Relaxed crystal structures

Hf2GeN (P63/mmc), relaxed in r2SCAN:
{"group": "P6_3/mmc", "cell": {"a": 3.24, "c": 13.356}, "sites": [["Hf", "4f", "1/3", "2/3", 0.5935], ["Ge", "2c", "1/3", "2/3", 0.25], ["N", "2a", 0, 0, 0]]}

Hf2SnN4 (Fd-3m), relaxed in r2SCAN:
{"group": "Fd-3m", "origin": 2, "cell": {"a": 9.053}, "sites": [["Sn", "8a", 0.125, 0.125, 0.125], ["Hf", "16d", 0.5, 0.5, 0.5], ["N", "32e", 0.2587, 0.2587, 0.2587]]}

CoHf2N4 (Fd-3m), relaxed in r2SCAN:
{"group": "Fd-3m", "origin": 2, "cell": {"a": 8.816}, "sites": [["Co", "8a", 0.125, 0.125, 0.125], ["Hf", "16d", 0.5, 0.5, 0.5], ["N", "32e", 0.2527, 0.2527, 0.2527]]}

YHf2N4 (I-42d), relaxed in r2SCAN:
{"group": "I-42d", "cell": {"a": 6.815, "c": 6.977}, "sites": [["Y", "4a", 0, 0, 0], ["Hf", "8d", 0.3929, 0.25, 0.125], ["N", "16e", 0.0699, 0.1715, 0.3202]]}

Hf3MoN6 (Ia-3), relaxed in r2SCAN:
{"group": "Ia-3", "cell": {"a": 9.912}, "sites": [["Mo", "8b", 0.25, 0.25, 0.25], ["Hf", "24d", 0.4579, 0, 0.25], ["N", "48e", 0.3865, 0.1647, 0.3795]]}

Mg3Hf4N8 (R-3m), relaxed in r2SCAN:
{"group": "R-3m", "cell": {"a": 6.385, "c": 15.306}, "sites": [["Mg", "9e", 0.5, 0, 0], ["Hf", "3b", 0, 0, 0.5], ["Hf", "9d", 0.5, 0, 0.5], ["N", "6c", 0, 0, 0.2459], ["N", "18h", 0.4954, 0.5046, 0.2426]]}

Mg2Hf5N8 (C2/m), relaxed in r2SCAN:
{"group": "C2/m", "cell": {"a": 11.039, "b": 6.331, "c": 6.293, "beta": 124.56}, "sites": [["Mg", "4e", 0.25, 0.25, 0], ["Hf", "2a", 0, 0, 0], ["Hf", "2b", 0, 0.5, 0], ["Hf", "2c", 0, 0, 0.5], ["Hf", "4f", 0.25, 0.25, 0.5], ["N", "4i", 0.236, 0, 0.2491], ["N", "4i", 0.2501, 0, 0.7462], ["N", "8j", 0.0066, 0.2415, 0.2482]]}

EuHf3N5 (Cmcm), relaxed in r2SCAN:
{"group": "Cmcm", "cell": {"a": 3.196, "b": 10.631, "c": 13.555}, "sites": [["Hf", "4a", 0, 0, 0], ["Hf", "8f", 0, 0.2665, 0.1124], ["Eu", "4c", 0, 0.5221, 0.25], ["N", "4c", 0, 0.1837, 0.25], ["N", "8f", 0, 0.3665, 0.5491], ["N", "8f", 0, 0.1038, 0.6371]]}

InHf3N5 (Cmcm), relaxed in r2SCAN:
{"group": "Cmcm", "cell": {"a": 3.142, "b": 10.388, "c": 13.624}, "sites": [["Hf", "4a", 0, 0, 0], ["Hf", "8f", 0, 0.2638, 0.1156], ["In", "4c", 0, 0.5135, 0.25], ["N", "4c", 0, 0.1631, 0.25], ["N", "8f", 0, 0.3636, 0.5435], ["N", "8f", 0, 0.1021, 0.6413]]}

Hf2SnN4 (Imma), relaxed in r2SCAN:
{"group": "Imma", "cell": {"a": 6.425, "b": 6.346, "c": 9.103}, "sites": [["Sn", "4a", 0, 0, 0], ["Hf", "4d", 0.25, 0.25, 0.75], ["Hf", "4e", 0, 0.25, 0.3753], ["N", "8h", 0, 0.9848, 0.2464], ["N", "8i", 0.2669, 0.25, 0.5078]]}

CeHf2N4 (Cmcm), relaxed in r2SCAN:
{"group": "Cmcm", "cell": {"a": 3.213, "b": 10.578, "c": 10.611}, "sites": [["Ce", "4c", 0, 0.8907, 0.25], ["Hf", "8f", 0, 0.6335, 0.0672], ["N", "4c", 0, 0.542, 0.25], ["N", "4a", 0, 0, 0], ["N", "8f", 0, 0.2664, 0.1136]]}

Hf13Mo3N16 (Pm-3m), relaxed in r2SCAN:
{"group": "Pm-3m", "cell": {"a": 8.991}, "sites": [["Mo", "6e", 0.2416, 0, 0], ["Hf", "12h", 0.2431, 0.5, 0], ["Hf", "6f", 0.2471, 0.5, 0.5], ["Hf", "8g", 0.2433, 0.2433, 0.2433], ["N", "1a", 0, 0, 0], ["N", "1b", 0.5, 0.5, 0.5], ["N", "3c", 0, 0.5, 0.5], ["N", "3d", 0.5, 0, 0], ["N", "12i", 0, 0.2523, 0.2523], ["N", "12j", 0.5, 0.249, 0.249]]}

Hf13Ta3N16 (Pm-3m), relaxed in r2SCAN:
{"group": "Pm-3m", "cell": {"a": 9.002}, "sites": [["Ta", "6e", 0.2457, 0, 0], ["Hf", "12h", 0.2479, 0.5, 0], ["Hf", "6f", 0.2507, 0.5, 0.5], ["Hf", "8g", 0.2462, 0.2462, 0.2462], ["N", "1a", 0, 0, 0], ["N", "1b", 0.5, 0.5, 0.5], ["N", "3c", 0, 0.5, 0.5], ["N", "3d", 0.5, 0, 0], ["N", "12i", 0, 0.2502, 0.2502], ["N", "12j", 0.5, 0.2492, 0.2492]]}

Hf7Nb2N9 (Fm-3m), relaxed in r2SCAN:
{"group": "Fm-3m", "cell": {"a": 13.515}, "sites": [["Nb", "24e", 0.1638, 0, 0], ["Hf", "4b", 0.5, 0.5, 0.5], ["Hf", "32f", 0.1626, 0.1626, 0.1626], ["Hf", "48i", 0.5, 0.1649, 0.1649], ["N", "4a", 0, 0, 0], ["N", "24e", 0.3333, 0, 0], ["N", "48h", 0, 0.169, 0.169], ["N", "32f", 0.3317, 0.3317, 0.3317]]}

Hf13Mo3N16 (R3m), relaxed in r2SCAN:
{"group": "R3m", "cell": {"a": 12.684, "c": 15.639}, "sites": [["Mo", "9b", 0.9084, 0.0916, 0.094], ["Mo", "9b", 0.0697, 0.9303, 0.9246], ["Hf", "18c", 0.996, 0.2464, 0.2521], ["Hf", "18c", 0.0079, 0.7511, 0.7562], ["Hf", "9b", 0.0838, 0.9162, 0.4201], ["Hf", "9b", 0.9156, 0.0844, 0.5883], ["Hf", "3a", 0, 0, 0.2499], ["Hf", "3a", 0, 0, 0.7608], ["Hf", "9b", 0.1619, 0.8381, 0.0857], ["Hf", "9b", 0.8385, 0.1615, 0.924], ["N", "3a", 0, 0, 0.0226], ["N", "3a", 0, 0, 0.5049], ["N", "9b", 0.1671, 0.8329, 0.3387], ["N", "9b", 0.8237, 0.1763, 0.1818], ["N", "9b", 0.0826, 0.9174, 0.1705], ["N", "9b", 0.9156, 0.0844, 0.8347], ["N", "18c", 0.247, 0.9972, 0.0019], ["N", "9b", 0.9156, 0.0844, 0.3378], ["N", "9b", 0.0836, 0.9164, 0.6717], ["N", "18c", 0.0819, 0.666, 0.1716]]}

Hf13Mo3N16 (Cmmm), relaxed in r2SCAN:
{"group": "Cmmm", "cell": {"a": 4.459, "b": 82.031, "c": 4.453}, "sites": [["Mo", "2a", 0, 0, 0], ["Mo", "2c", 0.5, 0, 0.5], ["Mo", "4j", 0, 0.0184, 0.5], ["Mo", "4i", 0, 0.4816, 0], ["Hf", "4i", 0, 0.0423, 0], ["Hf", "4j", 0, 0.4575, 0.5], ["N", "4j", 0, 0.0452, 0.5], ["N", "4i", 0, 0.4547, 0], ["Hf", "4j", 0, 0.0731, 0.5], ["Hf", "4i", 0, 0.4269, 0], ["N", "4i", 0, 0.0718, 0], ["N", "4j", 0, 0.4304, 0.5], ["Hf", "4i", 0, 0.0992, 0], ["N", "4j", 0, 0.0986, 0.5], ["N", "4i", 0, 0.4012, 0], ["Hf", "4j", 0, 0.1267, 0.5], ["Hf", "4i", 0, 0.3737, 0], ["N", "4i", 0, 0.1245, 0], ["N", "4j", 0, 0.3723, 0.5], ["Hf", "4j", 0, 0.3466, 0.5], ["N", "4j", 0, 0.1534, 0.5], ["N", "4i", 0, 0.3463, 0], ["Hf", "4j", 0, 0.1802, 0.5], ["Hf", "4i", 0, 0.3203, 0], ["N", "4i", 0, 0.1825, 0], ["N", "4j", 0, 0.3208, 0.5], ["Hf", "4i", 0, 0.2078, 0], ["N", "4j", 0, 0.2085, 0.5], ["N", "4i", 0, 0.2909, 0], ["Hf", "4j", 0, 0.2343, 0.5], ["Hf", "4i", 0, 0.2663, 0], ["N", "4i", 0, 0.2353, 0], ["N", "4j", 0, 0.2619, 0.5]]}

Hf13Mo3N16 (P3m1), relaxed in r2SCAN:
{"group": "P3m1", "cell": {"a": 6.261, "c": 10.692}, "sites": [["Hf", "1a", 0, 0, 0], ["Mo", "3d", 0.5185, 0.4815, -0.0023], ["N", "1c", "2/3", "1/3", 0.1305], ["N", "3d", 0.1674, 0.8326, 0.1136], ["Hf", "1b", "1/3", "2/3", 0.2363], ["Hf", "3d", 0.8351, 0.1649, 0.2488], ["N", "1c", "2/3", "1/3", 0.38], ["N", "3d", 0.1676, 0.8324, 0.3774], ["Hf", "1a", 0, 0, 0.4979], ["Hf", "3d", 0.4997, 0.5003, 0.4982], ["N", "1b", "1/3", "2/3", 0.6198], ["N", "3d", 0.8337, 0.1663, 0.6168], ["Hf", "1c", "2/3", "1/3", 0.753], ["Hf", "3d", 0.1678, 0.8322, 0.7492], ["N", "1b", "1/3", "2/3", 0.8887], ["N", "3d", 0.8343, 0.1657, 0.8736]]}

Hf13Mo3N16 (R3m), relaxed in r2SCAN:
{"group": "R3m", "cell": {"a": 12.759, "c": 7.729}, "sites": [["Mo", "9b", 0.0916, 0.9084, 0.163], ["Hf", "9b", 0.9177, 0.0823, 0.8394], ["Hf", "18c", -0.0039, 0.7478, 0.4893], ["Hf", "3a", 0, 0, 0.4821], ["Hf", "9b", 0.8326, 0.1674, 0.1637], ["N", "3a", 0, 0, 1.0011], ["N", "9b", 0.1719, 0.8281, 0.3393], ["N", "9b", 0.9168, 0.0832, 0.3221], ["N", "9b", 0.0829, 0.9171, 0.6584], ["N", "18c", 0.2571, 0.0048, -0.01]]}
